Relaxed point defects in Sc2ZnGeS6 (P21/c)

Each is one defect in a periodic cell, named by the atoms that it adds and removes. Nearby atoms may have rearranged, and its site needn't be the most stable one. Unless it was free, the lattice is the bulk crystal's, which may come from another functional.

One S vacancy (Ge8S47Sc16Zn8, charge +2), relaxed in r2SCAN:
79
Lattice="-7.4158 0 -10.0119 7.4873 0 -10.0127 7.4516 -12.3297 -0.0004" pbc="T T T"
S 1.011 -1.316 -19.289
S 4.608 -8.273 -18.984
S 6.672 -10.922 -17.351
Zn 0.969 -2.554 -17.36
Zn 6.09 -8.771 -17.324
Sc 2.767 -4.735 -16.11
S 2.905 -2.115 -16.056
S -0.934 -2.124 -16.037
S 2.863 -7.392 -15.856
S 6.583 -7.347 -15.735
S 1.013 -4.937 -14.256
S 4.684 -4.941 -14.192
S 4.638 -10.187 -14.011
S 8.495 -10.134 -14.013
Sc 0.908 -7.507 -13.97
Sc 4.769 -7.558 -13.898
Sc 8.329 -7.523 -13.839
Ge 2.82 -9.847 -12.764
S -2.745 -1.503 -12.808
S 4.681 -1.523 -12.825
S 0.956 -1.362 -12.799
Zn 6.566 -9.815 -12.671
Ge 10.291 -9.838 -12.725
Zn 0.958 -3.651 -12.386
Ge -2.739 -3.682 -12.306
Ge 4.683 -3.703 -12.319
S 2.822 -7.687 -12.211
S 10.297 -7.671 -12.183
S -0.837 -7.543 -12.197
S 6.534 -7.537 -12.179
Sc -4.688 -1.457 -11.158
Sc -0.81 -1.388 -11.079
Sc 2.745 -1.446 -11.118
Sc 6.605 -1.424 -11.144
S -0.953 -4.007 -11.02
S 2.891 -4.045 -11.038
S 6.49 -4.019 -11.044
S 2.832 -11.082 -10.856
S 10.309 -11.115 -10.875
S 6.529 -11.107 -10.806
S 0.995 -1.22 -9.266
S -2.806 -1.229 -9.192
S 4.683 -1.206 -9.209
Sc 0.874 -11.214 -9.108
Sc 4.808 -10.98 -9.001
Sc 8.345 -10.989 -8.99
Sc 12.206 -10.91 -9.012
S 8.457 -8.326 -9.021
S 4.676 -8.263 -8.949
S 0.958 -4.784 -7.767
S 8.385 -4.827 -7.776
S -2.761 -4.648 -7.782
S 4.678 -4.617 -7.782
Ge 10.213 -8.647 -7.713
Zn 6.688 -8.713 -7.572
Zn 0.925 -2.491 -7.393
S 6.542 -10.993 -7.264
S 2.755 -10.76 -7.267
S 10.284 -10.83 -7.265
Ge 3.35 -8.702 -7.335
Ge -2.775 -2.473 -7.303
Ge 4.696 -2.433 -7.32
Sc 6.614 -4.775 -6.051
Sc -0.826 -4.739 -6.055
Sc 2.75 -4.604 -6.09
S 2.883 -2.051 -6.059
S -0.98 -2.123 -6.025
S 2.798 -7.315 -5.799
S 6.48 -7.386 -5.747
S 0.999 -4.965 -4.244
S 4.653 -4.922 -4.169
S 4.597 -10.152 -4.005
S 8.463 -10.168 -4.047
Sc 4.779 -7.533 -3.825
S 0.926 -1.372 -2.812
Zn 6.566 -9.813 -2.699
Zn 0.93 -3.658 -2.385
S 2.864 -4.034 -1.03
S 6.507 -11.118 -0.826

One S vacancy (Ge8S47Sc16Zn8, charge -2), loosely relaxed in r2SCAN:
79
Lattice="-7.4158 0 -10.0119 7.4873 0 -10.0127 7.4516 -12.3297 -0.0004" pbc="T T T"
S 4.693 -8.362 -19.171
S 1.045 -1.265 -19.221
Zn 6.048 -8.727 -17.426
S 6.579 -10.911 -17.258
Zn 1.043 -2.565 -17.329
S -0.927 -2.184 -16.057
S 2.952 -2.095 -16.009
Sc 2.813 -4.777 -15.913
S 6.559 -7.357 -15.756
S 2.99 -7.19 -15.5
S 0.937 -4.852 -14.196
S 4.788 -4.845 -14.094
S 8.499 -10.159 -14.004
Sc 8.429 -7.529 -13.997
S 4.67 -10.125 -13.931
Sc 1.021 -7.45 -13.948
Sc 4.76 -7.488 -13.808
Ge 10.331 -9.866 -12.77
S -2.754 -1.55 -12.797
S 4.737 -1.447 -12.755
S 0.966 -1.344 -12.779
Ge 2.849 -9.829 -12.686
Zn 6.626 -9.736 -12.564
S 10.372 -7.693 -12.288
S -0.869 -7.502 -12.285
Ge -2.732 -3.726 -12.321
Zn 0.965 -3.606 -12.325
Ge 4.766 -3.616 -12.252
S 6.681 -7.452 -12.238
S 2.824 -7.698 -12.057
Sc -4.666 -1.434 -11.079
Sc -0.822 -1.367 -11.051
Sc 2.754 -1.4 -11.085
S -0.962 -4.023 -11.006
S 2.937 -4.003 -11.024
S 6.546 -3.952 -10.962
Sc 6.662 -1.316 -11.044
S 10.299 -11.125 -10.911
S 6.408 -11.192 -10.831
S 2.801 -11.113 -10.823
S 8.191 -8.537 -9.382
S 0.986 -1.299 -9.279
S -2.78 -1.239 -9.168
S 4.699 -1.236 -9.198
Sc 8.267 -10.978 -9.025
Sc 12.15 -10.846 -8.998
S 4.56 -8.329 -9.008
Sc 0.898 -11.095 -8.904
Sc 4.699 -10.846 -8.879
Ge 2.504 -8.552 -7.958
Ge 10.026 -8.499 -7.864
Zn 6.518 -8.707 -7.764
S 0.956 -4.867 -7.777
S 4.71 -4.689 -7.795
S 8.491 -4.839 -7.712
S -2.775 -4.67 -7.708
S 10.207 -10.845 -7.427
Zn 0.978 -2.567 -7.4
S 2.764 -10.824 -7.275
Ge -2.765 -2.483 -7.294
Ge 4.701 -2.506 -7.339
S 6.512 -10.99 -7.242
Sc 2.762 -4.844 -6.085
Sc 6.654 -4.843 -6.076
S 2.902 -2.191 -6.059
Sc -0.808 -4.784 -6.044
S -0.936 -2.163 -6.045
S 2.876 -7.421 -5.862
S 6.629 -7.421 -5.835
S 4.671 -4.97 -4.185
S 1.002 -4.919 -4.233
S 4.661 -10.232 -4.003
S 8.508 -10.126 -4
Sc 4.81 -7.625 -4.03
S 0.961 -1.359 -2.754
Zn 6.597 -9.775 -2.643
Zn 0.943 -3.643 -2.352
S 2.882 -4.052 -1.022
S 6.558 -11.084 -0.77

One Zn vacancy (Ge8S48Sc16Zn7, charge -2), relaxed in r2SCAN:
79
Lattice="-7.4158 0 -10.0119 7.4873 0 -10.0127 7.4516 -12.3297 -0.0004" pbc="T T T"
S 1.03 -1.236 -19.266
S 4.66 -8.315 -18.989
Zn 6.6 -8.685 -17.638
Zn 0.979 -2.549 -17.406
S 6.602 -10.982 -17.252
Sc 2.769 -4.731 -16.107
S -0.882 -2.167 -16.03
S 2.859 -2.142 -16.042
S 2.866 -7.398 -15.86
S 6.532 -7.384 -15.787
S 1.009 -4.95 -14.241
S 4.69 -4.933 -14.197
S 4.644 -10.184 -13.979
S 8.497 -10.153 -13.991
Sc 0.904 -7.52 -13.982
Sc 8.354 -7.485 -14.012
Sc 4.798 -7.557 -13.95
S 4.665 -1.488 -12.757
Ge 2.839 -9.844 -12.713
Ge 10.292 -9.832 -12.711
S -2.714 -1.491 -12.75
S 0.956 -1.372 -12.745
Zn 6.583 -9.789 -12.629
Zn 0.958 -3.653 -12.365
S 10.293 -7.651 -12.254
S -0.874 -7.51 -12.257
S 6.587 -7.501 -12.258
Ge -2.729 -3.677 -12.329
Ge 4.681 -3.673 -12.331
S 2.839 -7.666 -12.244
S 6.498 -3.996 -11.065
Sc -4.686 -1.436 -11.098
Sc 6.625 -1.373 -11.067
S 2.902 -4.052 -11.035
S -0.961 -4.03 -11.017
Sc 2.701 -1.431 -10.997
Sc -0.762 -1.383 -10.949
S 2.853 -11.106 -10.849
S 6.518 -11.1 -10.772
S 10.31 -11.098 -10.849
S 1.003 -1.27 -9.184
S -2.82 -1.225 -9.156
S 4.711 -1.226 -9.168
Sc 8.343 -11.104 -8.962
Sc 0.89 -10.98 -8.961
S 1.025 -8.357 -8.999
S 8.483 -8.376 -9.008
S 4.621 -8.311 -8.971
Sc 4.776 -10.934 -8.915
Sc 12.224 -10.937 -8.927
S 0.928 -4.926 -7.828
S 8.387 -4.842 -7.78
S -2.823 -4.643 -7.795
S 4.722 -4.633 -7.789
Ge 10.263 -8.674 -7.715
Ge 2.814 -8.641 -7.695
Zn 6.576 -8.713 -7.647
S 6.552 -10.988 -7.229
S 2.816 -10.828 -7.227
S 10.283 -10.845 -7.228
Ge -2.757 -2.466 -7.237
Ge 4.674 -2.454 -7.24
Sc -0.776 -4.692 -6.178
Sc 2.649 -4.614 -6.224
Sc 6.606 -4.784 -6.058
S 2.908 -2.098 -6.064
S -1.007 -2.161 -6.028
S 2.847 -7.357 -5.854
S 6.516 -7.399 -5.783
S 0.976 -4.926 -4.276
S 4.633 -4.926 -4.189
S 4.607 -10.179 -3.973
S 8.462 -10.166 -3.989
Sc 4.749 -7.553 -3.945
S 0.929 -1.327 -2.769
Zn 6.546 -9.795 -2.633
Zn 0.925 -3.62 -2.43
S 2.859 -4.03 -1.064
S 6.497 -11.096 -0.769

One Zn vacancy (Ge8S48Sc16Zn7, charge -1, atomic moments summing to 0.6 μB), relaxed in r2SCAN:
79
Lattice="-7.4158 0 -10.0119 7.4873 0 -10.0127 7.4516 -12.3297 -0.0004" pbc="T T T"
S 1.033 -1.222 -19.268
S 4.659 -8.314 -18.986
Zn 6.593 -8.694 -17.642
Zn 0.984 -2.539 -17.41
S 6.607 -10.98 -17.256
Sc 2.756 -4.75 -16.106
S 2.906 -2.15 -16.067
S -0.901 -2.168 -16.046
S 2.867 -7.402 -15.858
S 6.551 -7.377 -15.794
S 1.006 -4.948 -14.245
S 4.667 -4.942 -14.173
S 4.644 -10.19 -13.981
S 8.499 -10.156 -13.993
Sc 0.902 -7.526 -13.98
Sc 8.358 -7.509 -13.98
Sc 4.791 -7.579 -13.945
S -2.721 -1.488 -12.77
S 4.678 -1.495 -12.781
S 0.959 -1.368 -12.773
Ge 2.837 -9.842 -12.716
Ge 10.294 -9.836 -12.709
Zn 6.584 -9.796 -12.631
Zn 0.959 -3.646 -12.375
S -0.876 -7.507 -12.256
S 6.578 -7.507 -12.255
Ge -2.734 -3.663 -12.314
Ge 4.687 -3.666 -12.309
S 2.84 -7.664 -12.245
S 10.295 -7.654 -12.248
Sc -4.69 -1.421 -11.111
Sc 6.63 -1.362 -11.076
S -0.958 -4.017 -11.022
S 2.898 -4.042 -11.036
S 6.495 -3.994 -11.041
Sc -0.756 -1.367 -10.977
Sc 2.7 -1.417 -11.024
S 2.85 -11.098 -10.847
S 6.515 -11.097 -10.771
S 10.313 -11.097 -10.848
S 1.007 -1.273 -9.205
S -2.813 -1.237 -9.18
S 4.707 -1.233 -9.185
Sc 8.342 -11.1 -8.961
Sc 0.886 -10.964 -8.973
S 8.479 -8.379 -9.001
S 1.025 -8.305 -8.982
S 4.628 -8.31 -8.97
Sc 4.775 -10.929 -8.912
Sc 12.222 -10.93 -8.927
S 8.388 -4.83 -7.786
S -2.812 -4.701 -7.784
S 0.899 -4.7 -7.782
S 4.698 -4.667 -7.776
Ge 10.262 -8.677 -7.714
Ge 2.822 -8.636 -7.699
Zn 6.578 -8.72 -7.637
Ge -2.76 -2.514 -7.309
Ge 4.689 -2.479 -7.289
S 6.549 -10.997 -7.226
S 2.807 -10.817 -7.231
S 10.284 -10.849 -7.228
Sc 6.615 -4.794 -6.059
Sc 2.729 -4.609 -6.091
S -0.931 -2.239 -6.143
S 2.888 -2.134 -6.112
Sc -0.869 -4.744 -6.037
S 2.818 -7.332 -5.866
S 6.51 -7.397 -5.781
S 0.972 -4.933 -4.239
S 4.649 -4.926 -4.173
S 4.603 -10.177 -3.981
S 8.46 -10.165 -3.989
Sc 4.749 -7.564 -3.938
S 0.927 -1.338 -2.782
Zn 6.543 -9.792 -2.637
Zn 0.923 -3.622 -2.391
S 2.863 -4.021 -1.045
S 6.493 -11.092 -0.774

One Sc vacancy (Ge8S48Sc15Zn8, charge -3), relaxed in r2SCAN:
79
Lattice="-7.4158 0 -10.0119 7.4873 0 -10.0127 7.4516 -12.3297 -0.0004" pbc="T T T"
S 1.033 -1.218 -19.241
S 4.659 -8.289 -18.996
Zn 6.635 -8.689 -17.682
Zn 0.984 -2.541 -17.396
S 6.604 -10.969 -17.282
Sc 2.77 -4.778 -16.108
S 2.938 -2.194 -16.081
S -0.932 -2.176 -16.033
S 2.876 -7.412 -15.867
S 6.54 -7.414 -15.786
S 1.014 -4.945 -14.252
S 4.686 -4.964 -14.171
S 4.633 -10.207 -13.978
S 8.497 -10.171 -13.997
Sc 0.883 -7.562 -14.013
Sc 8.369 -7.559 -13.983
Sc 4.783 -7.648 -13.924
S -2.742 -1.48 -12.788
S 4.712 -1.502 -12.787
S 0.963 -1.345 -12.778
Ge 2.798 -9.898 -12.704
Ge 10.298 -9.871 -12.715
Zn 6.596 -9.867 -12.569
Zn 0.946 -3.616 -12.395
S 2.812 -7.685 -12.283
S -0.883 -7.548 -12.28
S 6.582 -7.542 -12.262
Ge 4.712 -3.678 -12.318
Ge -2.738 -3.648 -12.302
S 10.302 -7.682 -12.25
S 2.902 -4.02 -11.057
Sc 2.737 -1.387 -11.094
Sc 6.669 -1.329 -11.054
S -0.949 -3.989 -11.035
S 6.517 -3.989 -11.047
Sc -4.639 -1.31 -11.024
Sc -0.842 -1.236 -10.999
S 2.91 -11.054 -10.835
S 10.304 -11.103 -10.845
S 6.487 -11.118 -10.732
S -2.763 -1.199 -9.153
S 1.014 -1.239 -9.228
S 4.679 -1.224 -9.174
Sc 12.243 -10.888 -8.952
S 1.042 -8.291 -9.01
S 8.436 -8.328 -8.976
Sc 1.012 -10.902 -8.932
S 4.613 -7.945 -8.933
Sc 8.16 -10.963 -8.84
Ge 2.921 -8.679 -7.791
S 0.945 -4.842 -7.768
S 8.385 -4.83 -7.779
S -2.77 -4.744 -7.781
S 4.675 -4.659 -7.783
Zn 6.335 -8.84 -7.705
Ge 10.236 -8.672 -7.746
Ge -2.768 -2.524 -7.41
Zn 0.938 -2.549 -7.383
S 10.311 -10.838 -7.269
Ge 4.681 -2.486 -7.302
S 2.826 -10.776 -7.241
S 6.647 -10.955 -7.047
Sc -0.842 -4.828 -6.052
Sc 2.732 -4.798 -6.073
S -0.996 -2.226 -6.055
Sc 6.609 -4.841 -6.047
S 2.875 -2.154 -6.03
S 2.805 -7.392 -5.824
S 6.499 -7.391 -5.799
S 0.966 -4.936 -4.226
S 4.65 -4.93 -4.157
S 4.595 -10.204 -4.006
S 8.446 -10.176 -4.047
Sc 4.74 -7.594 -3.977
Zn 6.539 -9.842 -2.676
S 0.96 -1.322 -2.747
Zn 0.967 -3.6 -2.379
S 2.875 -3.997 -1.024
S 6.524 -11.099 -0.78

One Sc vacancy (Ge8S48Sc15Zn8, charge -2, atomic moments summing to 0.6 μB), relaxed in r2SCAN:
79
Lattice="-7.4158 0 -10.0119 7.4873 0 -10.0127 7.4516 -12.3297 -0.0004" pbc="T T T"
S 1.037 -1.221 -19.239
S 4.667 -8.312 -18.977
Zn 6.648 -8.704 -17.658
Zn 0.984 -2.545 -17.397
S 6.613 -10.985 -17.259
Sc 2.768 -4.768 -16.107
S 2.937 -2.191 -16.08
S -0.932 -2.183 -16.031
S 2.861 -7.412 -15.855
S 6.532 -7.414 -15.779
S 1.005 -4.946 -14.255
S 4.681 -4.963 -14.174
S 4.631 -10.209 -13.977
S 8.472 -10.175 -13.981
Sc 0.878 -7.547 -13.983
Sc 8.356 -7.546 -13.981
Sc 4.775 -7.636 -13.919
S -2.736 -1.487 -12.779
S 4.712 -1.502 -12.783
S 0.958 -1.351 -12.763
Ge 2.799 -9.904 -12.705
Ge 10.277 -9.858 -12.721
Zn 6.569 -9.836 -12.562
Zn 0.951 -3.63 -12.394
S 2.805 -7.696 -12.273
S -0.9 -7.527 -12.264
Ge -2.741 -3.658 -12.303
Ge 4.716 -3.681 -12.321
S 10.291 -7.679 -12.242
S 6.572 -7.528 -12.25
S 2.905 -4.035 -11.058
Sc 2.746 -1.422 -11.093
Sc 6.67 -1.333 -11.051
S -0.948 -3.997 -11.03
S 6.516 -3.988 -11.045
Sc -4.644 -1.323 -11.027
Sc -0.838 -1.298 -10.994
S 10.333 -11.114 -10.856
S 2.907 -11.062 -10.841
S 6.486 -11.117 -10.72
S 1.021 -1.228 -9.223
S 4.677 -1.229 -9.169
Sc 8.284 -10.942 -9.062
S -2.751 -1.196 -9.143
S 1.048 -8.307 -8.998
S 8.462 -8.32 -9.001
S 4.614 -7.951 -8.957
Sc 1.022 -10.918 -8.918
Sc 12.254 -10.911 -8.919
Ge 2.927 -8.674 -7.782
Zn 6.388 -8.721 -7.75
S 0.942 -4.835 -7.77
S 8.385 -4.836 -7.781
S -2.772 -4.743 -7.778
S 4.672 -4.661 -7.786
Ge 10.249 -8.659 -7.728
Ge -2.767 -2.528 -7.401
Zn 0.941 -2.547 -7.372
S 10.229 -10.838 -7.272
Ge 4.68 -2.49 -7.296
S 6.568 -10.936 -7.207
S 2.872 -10.778 -7.241
Sc -0.842 -4.827 -6.051
Sc 2.729 -4.794 -6.075
Sc 6.607 -4.834 -6.058
S -0.994 -2.22 -6.048
S 2.876 -2.153 -6.023
S 2.806 -7.395 -5.822
S 6.508 -7.416 -5.796
S 0.965 -4.937 -4.225
S 4.651 -4.933 -4.161
S 4.593 -10.201 -3.977
S 8.42 -10.169 -4.026
Sc 4.731 -7.587 -3.966
S 0.96 -1.32 -2.746
Zn 6.529 -9.82 -2.632
Zn 0.962 -3.601 -2.379
S 2.875 -4.002 -1.024
S 6.522 -11.094 -0.751

One Ge vacancy (Ge7S48Sc16Zn8, charge -4), loosely relaxed in r2SCAN:
79
Lattice="-7.4158 0 -10.0119 7.4873 0 -10.0127 7.4516 -12.3297 -0.0004" pbc="T T T"
S 1.033 -1.224 -19.221
S 4.656 -8.353 -19.018
Zn 6.581 -8.727 -17.678
S 6.6 -10.994 -17.253
Zn 0.865 -2.488 -17.285
Sc 2.705 -4.707 -16.141
S 2.919 -2.12 -16.056
S 2.868 -7.393 -15.88
S -0.8 -2.211 -15.862
S 6.532 -7.394 -15.822
S 1.019 -4.981 -14.255
S 4.695 -4.944 -14.2
S 4.641 -10.194 -13.991
S 8.485 -10.166 -14.004
Sc 4.785 -7.56 -13.969
Sc 0.89 -7.492 -14.001
Sc 8.352 -7.488 -14.02
S -2.76 -1.471 -12.751
S 4.698 -1.524 -12.803
Ge 2.839 -9.854 -12.714
Ge 10.272 -9.82 -12.72
S 1.01 -1.315 -12.727
Zn 6.58 -9.804 -12.649
Zn 0.988 -3.604 -12.456
S 10.279 -7.644 -12.27
S -0.889 -7.497 -12.262
S 6.565 -7.523 -12.269
Ge -2.752 -3.658 -12.344
Ge 4.703 -3.7 -12.322
S 2.848 -7.681 -12.249
S -0.944 -3.988 -11.065
S 2.898 -4.045 -11.06
Sc -4.755 -1.441 -11.088
Sc -0.774 -1.38 -11.058
S 6.491 -4.019 -11.04
Sc 2.845 -1.419 -10.984
S 10.284 -11.075 -10.864
Sc 6.528 -1.36 -10.937
S 2.857 -11.116 -10.847
S 6.526 -11.098 -10.779
S -2.787 -1.25 -9.179
S 0.979 -1.225 -9.22
S 4.655 -1.221 -9.244
Sc 12.218 -11.113 -8.967
Sc 8.345 -11.01 -8.958
S 1.047 -8.353 -8.982
S 4.628 -8.374 -8.981
S 8.474 -8.36 -8.989
Sc 0.877 -11.001 -8.947
Sc 4.77 -10.961 -8.924
S 0.921 -4.756 -7.818
S 8.426 -4.785 -7.826
S -2.764 -4.662 -7.762
Ge 2.834 -8.655 -7.674
Ge 10.289 -8.684 -7.723
S 4.698 -5.003 -7.724
Zn 6.555 -8.7 -7.621
Ge -2.768 -2.484 -7.275
Zn 1.04 -2.46 -7.255
S 6.561 -11.006 -7.24
S 2.826 -10.855 -7.232
S 10.275 -10.854 -7.237
Sc 6.481 -4.581 -6.168
Sc 2.902 -4.479 -6.213
Sc -0.755 -4.756 -6.091
S -0.983 -2.143 -6.018
S 2.757 -2.111 -5.902
S 2.802 -7.401 -5.835
S 6.529 -7.448 -5.751
S 1.005 -4.975 -4.255
S 4.649 -4.927 -4.169
S 4.591 -10.182 -3.971
S 8.462 -10.169 -3.977
Sc 4.752 -7.541 -3.987
S 0.863 -1.323 -2.711
Zn 6.537 -9.772 -2.638
Zn 0.883 -3.615 -2.447
S 2.844 -4.024 -1.069
S 6.527 -11.062 -0.778

One Ge vacancy (Ge7S48Sc16Zn8, charge -3, atomic moments summing to 0.6 μB), relaxed in r2SCAN:
79
Lattice="-7.4158 0 -10.0119 7.4873 0 -10.0127 7.4516 -12.3297 -0.0004" pbc="T T T"
S 1.029 -1.237 -19.231
S 4.658 -8.351 -19.02
Zn 6.573 -8.731 -17.674
S 6.6 -11.001 -17.253
Zn 0.902 -2.539 -17.331
Sc 2.747 -4.74 -16.13
S 2.909 -2.142 -16.064
S -0.87 -2.271 -15.985
S 2.875 -7.407 -15.873
S 6.537 -7.398 -15.817
S 1.05 -4.975 -14.233
S 4.699 -4.954 -14.195
S 4.641 -10.201 -13.986
S 8.491 -10.156 -14.017
Sc 4.79 -7.575 -13.962
Sc 0.897 -7.504 -13.998
Sc 8.356 -7.49 -14.014
S -2.762 -1.486 -12.769
S 4.698 -1.529 -12.826
S 0.999 -1.333 -12.756
Ge 2.835 -9.853 -12.716
Zn 6.585 -9.806 -12.653
Ge 10.273 -9.82 -12.722
Zn 0.991 -3.613 -12.419
S 10.279 -7.643 -12.265
S -0.876 -7.495 -12.261
S 6.574 -7.525 -12.268
Ge -2.756 -3.665 -12.317
Ge 4.703 -3.697 -12.322
S 2.848 -7.679 -12.249
Sc -4.753 -1.433 -11.097
Sc -0.78 -1.374 -11.071
S -0.947 -3.989 -11.046
S 2.905 -4.043 -11.05
S 6.482 -4.017 -11.028
Sc 2.849 -1.41 -11.006
Sc 6.519 -1.351 -10.953
S 10.28 -11.073 -10.868
S 2.858 -11.111 -10.847
S 6.525 -11.098 -10.782
S 4.648 -1.216 -9.252
S -2.79 -1.238 -9.183
S 0.978 -1.234 -9.237
Sc 12.218 -11.104 -8.971
Sc 8.345 -11.008 -8.96
S 1.038 -8.351 -8.982
S 8.48 -8.36 -8.989
S 4.627 -8.326 -8.961
Sc 0.879 -10.999 -8.944
Sc 4.77 -10.938 -8.928
S 0.926 -4.793 -7.794
S 8.44 -4.838 -7.803
S -2.763 -4.665 -7.785
Ge 10.294 -8.69 -7.726
Ge 2.822 -8.647 -7.677
S 4.729 -4.645 -7.684
Zn 6.567 -8.703 -7.622
Ge -2.775 -2.487 -7.297
Zn 0.992 -2.491 -7.296
S 6.557 -10.999 -7.241
S 10.274 -10.859 -7.24
S 2.833 -10.84 -7.227
Sc -0.786 -4.775 -6.084
Sc 6.573 -4.671 -6.088
Sc 2.824 -4.504 -6.13
S -0.996 -2.154 -6.027
S 2.752 -2.14 -5.961
S 2.83 -7.361 -5.85
S 6.516 -7.418 -5.764
S 0.978 -4.959 -4.235
S 4.651 -4.932 -4.145
S 4.595 -10.176 -3.971
S 8.459 -10.167 -3.986
Sc 4.751 -7.547 -3.958
S 0.868 -1.328 -2.725
Zn 6.542 -9.775 -2.634
Zn 0.877 -3.613 -2.41
S 2.841 -4.021 -1.047
S 6.533 -11.062 -0.776

One interstitial S atom (Ge8S49Sc16Zn8, charge -2), loosely relaxed in r2SCAN:
81
Lattice="-7.4158 0 -10.0119 7.4873 0 -10.0127 7.4516 -12.3297 -0.0004" pbc="T T T"
S 1.062 -1.248 -19.307
S 4.644 -8.346 -18.986
Zn 6.578 -8.736 -17.657
Zn 1.071 -2.527 -17.396
S 6.583 -11.027 -17.265
Sc 2.83 -4.703 -16.104
S -0.91 -2.132 -16.088
S 2.854 -7.434 -15.851
S 2.812 -2.242 -15.872
S 6.567 -7.511 -15.755
S 4.697 -4.989 -14.152
S 1.019 -4.949 -14.23
S 8.521 -10.205 -13.996
Sc 8.381 -7.57 -13.979
Sc 0.896 -7.476 -14.006
S 4.653 -10.184 -13.947
Sc 4.806 -7.581 -13.944
S -2.757 -1.545 -13
S 4.685 -1.527 -12.78
S 0.967 -1.328 -12.812
Ge 10.29 -9.899 -12.672
Ge 2.825 -9.763 -12.737
Zn 6.626 -9.768 -12.641
Ge -2.764 -3.684 -12.384
Zn 0.938 -3.606 -12.406
S 2.836 -7.596 -12.26
S -0.882 -7.538 -12.265
S 6.6 -7.494 -12.251
Ge 4.688 -3.704 -12.31
S 10.314 -7.713 -12.236
Sc -4.67 -1.398 -11.245
Sc -0.917 -1.309 -11.15
S -0.989 -3.969 -11.073
Sc 2.713 -1.432 -11.098
Sc 6.647 -1.393 -11.079
S 2.877 -4.042 -11.048
S 6.502 -4.02 -11.048
S 2.699 -11.075 -10.95
S 10.258 -11.137 -10.79
S 6.622 -11.026 -10.775
S -2.878 -1.166 -9.585
S 0.958 -1.35 -9.274
Sc 4.619 -11.046 -9.243
S 4.663 -1.256 -9.202
S 4.596 -8.343 -9.056
Sc 0.852 -11.018 -8.974
S 1.003 -8.364 -9.005
S 8.491 -8.408 -9.026
Sc 12.202 -10.953 -8.947
Sc 8.196 -11.118 -8.732
Zn 6.511 -8.45 -7.757
S 0.988 -4.913 -7.795
S 8.419 -4.82 -7.798
S 4.728 -4.682 -7.804
Ge 2.814 -8.698 -7.744
Ge 10.254 -8.703 -7.696
S -2.714 -4.716 -7.644
S 6.131 -12.029 -7.546
Zn 0.899 -2.622 -7.351
S 2.832 -10.872 -7.312
Ge 4.708 -2.504 -7.33
S 10.317 -10.89 -7.215
Ge -2.636 -2.388 -7.156
S 6.917 -10.417 -6.574
Sc 2.759 -4.789 -6.128
Sc 6.678 -4.735 -6.068
S 2.896 -2.183 -6.084
Sc -0.801 -4.874 -6.023
S 2.853 -7.447 -5.872
S 6.491 -7.282 -5.793
S -0.716 -2.455 -5.678
S 1.087 -5.059 -4.212
S 4.68 -4.978 -4.207
S 4.598 -10.235 -3.954
S 8.475 -10.131 -4.001
Sc 4.749 -7.609 -3.939
S 0.857 -1.363 -2.842
Zn 6.553 -9.82 -2.648
Zn 0.906 -3.643 -2.447
S 2.852 -4.014 -1.1
S 6.466 -11.126 -0.787

One interstitial S atom (Ge8S49Sc16Zn8, charge -1, atomic moments summing to 0.7 μB), loosely relaxed in r2SCAN:
81
Lattice="-7.4158 0 -10.0119 7.4873 0 -10.0127 7.4516 -12.3297 -0.0004" pbc="T T T"
S 1.042 -1.247 -19.302
S 4.637 -8.334 -18.998
Zn 6.572 -8.733 -17.672
Zn 1.043 -2.523 -17.409
S 6.578 -11.017 -17.27
Sc 2.814 -4.739 -16.123
S -0.912 -2.127 -16.078
S 2.91 -2.197 -15.992
S 2.861 -7.424 -15.86
S 6.562 -7.504 -15.768
S 4.701 -4.982 -14.185
S 1.04 -4.928 -14.249
S 8.516 -10.193 -13.984
Sc 8.377 -7.565 -13.971
Sc 0.907 -7.484 -13.991
S 4.661 -10.192 -13.949
Sc 4.806 -7.589 -13.936
S -2.757 -1.532 -12.909
S 4.694 -1.526 -12.81
S 0.953 -1.331 -12.803
Ge 10.291 -9.88 -12.669
Ge 2.846 -9.788 -12.719
Zn 6.618 -9.781 -12.624
Ge -2.756 -3.691 -12.354
Zn 0.948 -3.612 -12.404
S -0.87 -7.528 -12.26
Ge 4.697 -3.704 -12.333
S 10.309 -7.69 -12.235
S 2.848 -7.616 -12.246
S 6.597 -7.498 -12.247
Sc -4.689 -1.446 -11.186
S -0.969 -3.992 -11.061
S 2.891 -4.038 -11.065
S 6.495 -4.023 -11.054
Sc 2.736 -1.423 -11.115
Sc 6.64 -1.391 -11.095
Sc -0.879 -1.341 -11.102
S 2.738 -11.122 -10.926
S 6.577 -11.056 -10.757
S 10.251 -11.126 -10.796
S -2.862 -1.258 -9.418
S 0.987 -1.325 -9.273
Sc 4.607 -11.021 -9.174
S 4.669 -1.251 -9.207
Sc 0.848 -11.002 -8.975
Sc 12.199 -10.942 -8.956
S 1.003 -8.355 -9.011
S 8.484 -8.395 -9.036
S 4.594 -8.35 -9.039
Sc 8.197 -11.091 -8.733
S 0.992 -4.909 -7.808
S 8.411 -4.812 -7.793
S 4.724 -4.674 -7.8
Ge 2.801 -8.683 -7.733
Ge 10.25 -8.697 -7.708
Zn 6.519 -8.431 -7.746
S -2.732 -4.726 -7.734
S 6.135 -12.006 -7.523
Zn 0.929 -2.623 -7.388
S 2.81 -10.856 -7.285
Ge 4.706 -2.496 -7.332
S 10.318 -10.879 -7.22
Ge -2.678 -2.491 -7.248
S 6.943 -10.4 -6.562
Sc -0.8 -4.913 -6.068
Sc 2.761 -4.786 -6.121
Sc 6.661 -4.734 -6.055
S 2.889 -2.179 -6.082
S 2.852 -7.434 -5.862
S 6.497 -7.274 -5.78
S -0.832 -2.418 -5.835
S 1.04 -5.022 -4.246
S 4.673 -4.96 -4.193
S 4.599 -10.216 -3.95
S 8.488 -10.137 -3.978
Sc 4.754 -7.6 -3.927
S 0.887 -1.382 -2.835
Zn 6.555 -9.813 -2.643
Zn 0.903 -3.664 -2.434
S 2.848 -4.05 -1.089
S 6.471 -11.128 -0.792
